Relaxed structures: Fm-3m LiI(110) on F-43m BeS(110)

2 cells of LiI(110) on 3 of BeS(110), with [001] along [1-1-2]; the film is strained by −0.2% and −0.2% in the plane and +0.2% along its normal. The learned potential PET-MAD placed the film on the substrate, for up to three pairs of terminations. DFT then relaxed up to 6 Å on each side of the interface, with the rest of the substrate held and the rest of the film rigid, and the same atoms of each slab alone.

The interface (33 Be, 18 I, 18 Li and 33 S atoms), relaxed in r2SCAN+rVV10:
102
Lattice="3.4399 4.8647 0 -6.8798 4.8647 0 0 0 50.4" pbc="T T F"
S -1.722 3.59 6.891
S 1.717 3.59 6.891
S -1.722 8.455 6.891
Be -3.442 4.526 7.382
Be -0.002 4.526 7.382
Be -3.442 9.39 7.382
Be -1.718 2.434 8.641
Be 1.722 2.434 8.641
Be -1.718 7.299 8.641
S 0.002 1.22 8.699
S -3.438 6.085 8.699
S 0.002 6.085 8.699
S -1.719 3.641 10.397
S 1.72 3.641 10.397
Be -3.439 4.861 10.427
Be 0.001 4.861 10.427
S -1.719 8.506 10.397
Be -3.439 9.726 10.427
S 0 1.216 12.12
Be -1.72 2.432 12.12
Be 1.72 2.432 12.12
S -3.44 6.081 12.12
S 0 6.081 12.12
Be -1.72 7.297 12.12
Be 0 0 13.84
S -5.16 3.649 13.84
S -1.72 3.648 13.84
S 1.72 3.648 13.84
Be -3.44 4.865 13.84
Be 0 4.865 13.84
S 0 1.216 15.56
Be -1.72 2.432 15.56
Be 1.72 2.432 15.56
S -3.44 6.081 15.56
S 0 6.081 15.56
Be -1.72 7.297 15.56
Be 0 0 17.28
S -5.16 3.648 17.28
S -1.72 3.648 17.28
S 1.72 3.648 17.28
Be -3.44 4.865 17.28
Be 0 4.865 17.28
S 0 1.216 19
Be -1.72 2.432 19
Be 1.72 2.432 19
S -3.44 6.081 19
S 0 6.081 19
Be -1.72 7.297 19
S -1.723 3.649 20.688
S 1.729 3.647 20.731
Be -6.866 4.861 20.697
Be -3.448 4.867 20.736
Be -0.003 4.857 20.688
S -1.723 8.501 20.726
S 0.027 1.246 22.408
Be -1.721 2.44 22.416
S -0.008 6.099 22.396
S -3.453 6.062 22.492
Be -5.126 7.308 22.495
Be -1.75 7.279 22.472
Be -0.02 4.556 23.704
Be -3.416 9.495 23.785
S -1.707 3.571 24.104
Be -3.423 4.688 24.107
S 1.74 3.702 24.238
S -1.744 8.441 24.209
I -3.342 5.381 26.554
Li -1.66 7.681 26.664
I -0.128 2.134 26.914
Li 1.569 4.385 26.877
Li -1.707 3.617 28.683
I -0.057 6.097 28.668
Li -5.25 6.138 28.84
I -3.427 8.51 28.847
I -3.456 4.85 30.824
I -0.019 2.485 30.948
Li 1.704 4.941 30.888
Li -1.729 7.258 30.901
Li -1.736 3.67 32.989
Li -5.176 6.102 32.989
I -0.017 6.102 32.989
I -3.456 8.534 32.989
I -0.017 2.454 35.104
I -3.456 4.886 35.104
Li 1.703 4.886 35.104
Li -1.736 7.318 35.104
Li -1.736 3.67 37.22
Li -5.176 6.102 37.22
I -0.017 6.102 37.22
I -3.456 8.534 37.22
Li 1.693 4.88 39.219
Li -1.747 7.312 39.219
I -0.024 2.446 39.308
I -3.464 4.879 39.308
I -0.024 6.099 41.352
I -3.464 8.531 41.352
Li -1.741 3.668 41.638
Li -5.181 6.101 41.638
Li 1.701 4.895 43.141
Li -1.739 7.327 43.141
I -0.016 2.462 43.57
I -3.455 4.894 43.57

The strained slab of Fm-3m LiI(110) alone (18 I and 18 Li atoms), relaxed in r2SCAN+rVV10:
36
Lattice="3.4399 4.8647 0 -6.8798 4.8647 0 0 0 30.24" pbc="T T F"
I -0.018 2.459 6.656
I -3.458 4.891 6.656
Li 1.697 4.888 7.084
Li -1.743 7.321 7.084
Li -1.735 3.677 8.588
Li -5.175 6.109 8.588
I -0.015 6.111 8.87
I -3.455 8.543 8.87
I -0.013 2.457 10.915
I -3.453 4.889 10.915
Li 1.705 4.89 11
Li -1.735 7.322 11
Li -1.73 3.673 13.003
Li -5.17 6.106 13.003
I -0.01 6.106 13.003
I -3.45 8.538 13.003
I -0.01 2.457 15.119
I -3.45 4.889 15.119
Li 1.71 4.889 15.119
Li -1.73 7.322 15.119
Li -1.73 3.673 17.234
Li -5.17 6.106 17.234
I -0.01 6.106 17.234
I -3.45 8.538 17.234
Li 1.699 4.883 19.234
Li -1.74 7.316 19.234
I -0.018 2.45 19.323
I -3.458 4.882 19.323
I -0.018 6.102 21.367
I -3.458 8.535 21.367
Li -1.734 3.672 21.653
Li -5.174 6.104 21.653
Li 1.708 4.898 23.155
Li -1.732 7.33 23.155
I -0.009 2.465 23.584
I -3.449 4.898 23.584
